Relaxed surfaces of V12Al3C8 (P63/mcm)

Miller indices refer to the conventional cell with roughly a = 5.0 Å, c = 22.6 Å. A slab's termination, or an adsorbate's site, needn't be the most stable one. Unless it was free, the lattice is the bulk crystal's, which may come from another functional.

A (11-21) slab (30 Al, 80 C and 120 V atoms), relaxed in r2SCAN with the first 130 atoms held:
230
Lattice="8.7202 0 0 4.3601 22.737 0 0 0 30.0322" pbc="T T F"
V 8.72 14.101 11.645
V 2.907 14.177 11.654
V 5.813 14.177 11.654
V 2.812 0.488 11.762
V 5.908 0.488 11.762
C 4.36 8.186 11.832
C 7.268 8.186 11.83
C 10.173 8.186 11.83
V 8.72 0.47 11.926
V 4.36 11.816 12.125
V 5.813 18.396 12.124
V 11.627 18.396 12.124
V 8.72 18.471 12.132
Al 2.926 4.87 12.317
Al 5.794 4.87 12.317
Al 8.72 4.874 12.284
V 7.172 11.798 12.288
V 10.268 11.798 12.288
C 5.813 21.901 12.514
C 11.627 21.901 12.514
V 2.812 9.267 12.74
V 5.908 9.267 12.74
Al 4.36 16.191 12.745
Al 7.286 16.195 12.712
Al 10.154 16.195 12.712
V 4.36 2.593 12.896
V 1.453 2.669 12.905
V 7.267 2.669 12.905
V 8.72 9.249 12.904
V 4.36 20.595 13.103
C 2.907 12.878 13.198
C 5.813 12.878 13.198
C 8.72 12.879 13.197
V 7.172 20.577 13.266
V 10.268 20.577 13.266
V 1.453 6.888 13.375
V 7.267 6.888 13.375
V 4.36 6.963 13.383
C 2.907 1.464 13.614
C 5.813 1.464 13.614
C 8.72 1.463 13.616
C 7.267 10.393 13.765
C 10.174 10.393 13.765
C 5.813 19.322 13.916
C 8.72 19.323 13.915
C 11.628 19.322 13.916
V 4.36 13.823 14.147
V 7.267 13.898 14.156
V 10.174 13.898 14.156
V 1.548 0.209 14.264
V 7.172 0.209 14.264
C 2.907 7.908 14.332
C 5.813 7.908 14.332
C 8.72 7.907 14.333
V 4.36 0.191 14.427
V 8.72 11.537 14.627
V 7.267 18.117 14.626
V 10.174 18.117 14.626
V 4.36 18.193 14.634
Al 1.434 4.591 14.819
Al 4.36 4.595 14.786
Al 7.286 4.591 14.819
V 2.812 11.519 14.79
V 5.908 11.519 14.79
C 7.267 21.622 15.016
C 10.174 21.622 15.016
V 7.172 8.988 15.242
V 10.268 8.988 15.242
Al 5.794 15.916 15.214
Al 8.72 15.912 15.247
Al 11.646 15.916 15.214
V 8.72 2.315 15.398
V 2.907 2.39 15.407
V 5.813 2.39 15.407
V 4.36 8.97 15.405
V 8.72 20.316 15.605
C 4.36 12.6 15.699
C 7.268 12.6 15.7
C 10.173 12.6 15.7
V 5.908 20.298 15.768
V 11.532 20.298 15.768
V 2.907 6.609 15.877
V 5.813 6.609 15.877
V 8.72 6.685 15.885
C 1.453 1.185 16.116
C 4.36 1.185 16.117
C 7.268 1.185 16.116
C 2.907 10.114 16.267
C 5.813 10.114 16.267
C 4.36 19.044 16.417
C 7.268 19.044 16.418
C 10.173 19.044 16.418
V 8.72 13.544 16.649
V 2.907 13.62 16.658
V 5.813 13.62 16.658
C 4.36 7.629 16.835
C 7.268 7.629 16.834
C 10.173 7.629 16.834
V 7.172 22.667 16.766
V 10.268 22.667 16.766
V 4.36 22.649 16.929
V 4.36 11.258 17.129
V 5.813 17.838 17.127
V 11.627 17.838 17.127
V 8.72 17.914 17.136
Al 2.926 4.313 17.32
Al 5.794 4.313 17.32
Al 8.72 4.316 17.287
V 7.172 11.24 17.292
V 10.268 11.24 17.292
C 5.813 21.343 17.518
C 11.627 21.343 17.518
V 2.812 8.71 17.744
V 5.908 8.71 17.744
Al 4.36 15.634 17.749
Al 7.286 15.637 17.715
Al 10.154 15.637 17.715
V 4.36 2.036 17.9
V 1.453 2.112 17.908
V 7.267 2.112 17.908
V 8.72 8.691 17.907
V 4.36 20.038 18.107
C 2.907 12.321 18.202
C 5.813 12.321 18.202
C 8.72 12.321 18.201
V 7.172 20.02 18.27
V 10.268 20.02 18.27
V 1.453 6.33 18.378
V 7.267 6.33 18.378
V 4.36 6.406 18.387
Al 2.915 5.346 7.442
Al 5.805 5.346 7.442
Al 8.72 5.372 7.406
V 1.411 3.174 8.105
V 7.309 3.174 8.105
V 8.72 10.14 8.108
V 4.36 3.167 8.161
C 8.72 1.843 8.502
C 2.899 1.931 8.545
C 5.821 1.931 8.545
V 1.469 7.362 8.515
V 7.252 7.362 8.515
V 4.36 7.338 8.584
C 7.311 11.116 8.795
C 10.13 11.116 8.795
C 2.93 8.453 9.245
C 5.79 8.453 9.245
C 8.72 8.512 9.231
V 4.36 0.685 9.447
V 1.531 0.81 9.37
V 7.19 0.81 9.37
Al 1.426 5.136 9.894
Al 4.36 5.117 9.913
Al 7.294 5.136 9.894
V 2.747 12.069 9.886
V 5.973 12.069 9.886
V 8.72 12.117 9.872
C 7.218 22.092 9.922
C 10.223 22.092 9.922
V 7.136 9.535 10.172
V 10.305 9.535 10.172
V 2.915 2.917 10.422
V 5.805 2.917 10.422
V 8.72 2.867 10.384
V 4.36 9.478 10.37
C 4.36 13.236 10.609
C 7.267 13.291 10.64
C 10.173 13.291 10.64
V 8.72 20.951 10.785
V 2.905 7.146 10.905
V 5.815 7.146 10.905
V 8.72 7.289 10.875
V 5.939 20.863 10.856
V 11.501 20.863 10.856
C 1.446 1.732 11.124
C 4.36 1.703 11.123
C 7.274 1.732 11.124
C 2.913 10.675 11.24
C 5.807 10.675 11.24
C 7.275 19.532 11.336
C 10.166 19.532 11.336
C 4.36 19.559 11.304
C 2.915 0.975 18.695
C 5.805 0.975 18.695
C 8.72 0.95 18.727
C 7.218 9.823 18.835
C 10.222 9.823 18.835
C 5.807 18.778 18.909
C 8.72 18.807 18.908
C 11.634 18.778 18.909
V 4.36 13.308 19.138
V 7.279 13.355 19.137
V 10.161 13.355 19.137
V 8.72 22.294 19.248
V 5.939 22.383 19.175
V 11.501 22.383 19.175
C 2.844 7.261 19.343
C 5.876 7.261 19.343
C 8.72 7.198 19.46
V 7.277 17.594 19.611
V 10.163 17.594 19.611
V 8.72 10.999 19.682
V 4.36 17.647 19.65
V 2.841 11.099 19.753
V 5.879 11.099 19.753
V 7.257 8.332 20.086
V 10.183 8.332 20.086
Al 5.797 15.39 20.136
Al 8.72 15.395 20.117
Al 11.643 15.39 20.136
C 7.218 21.154 20.11
C 10.223 21.154 20.11
V 8.72 19.823 20.586
V 5.892 19.699 20.665
V 11.549 19.699 20.665
C 4.36 11.923 20.801
C 7.261 12.006 20.795
C 10.18 12.006 20.795
V 8.72 13.142 21.424
V 2.938 13.125 21.473
V 5.783 13.125 21.473
C 7.261 18.579 21.489
C 10.179 18.579 21.489
C 4.36 18.666 21.535
V 5.775 17.338 21.93
V 8.72 17.335 21.864
V 11.666 17.338 21.93
Al 4.36 15.133 22.61
Al 7.26 15.14 22.571
Al 10.181 15.14 22.571
